Relaxed crystal structures

InIr2O6 (P21/m), relaxed in r2SCAN:
{"group": "P2_1/m", "cell": {"a": 4.738, "b": 8.922, "c": 4.893, "beta": 90.66}, "sites": [["In", "2e", 0.0108, 0.25, 0.2085], ["Ir", "4f", 0.4977, 0.0781, 0.7201], ["O", "2e", 0.2744, 0.25, 0.5684], ["O", "2e", 0.7132, 0.25, 0.8717], ["O", "4f", 0.2382, 0.5794, 0.5864], ["O", "4f", 0.2855, 0.077, 0.0597]]}

InCrO3 (R-3), relaxed in r2SCAN:
{"group": "R-3", "cell": {"a": 5.232, "c": 14.148}, "sites": [["In", "6c", 0, 0, 0.3629], ["Cr", "6c", 0, 0, 0.1557], ["O", "18f", 0.3096, 0.0227, 0.2449]]}
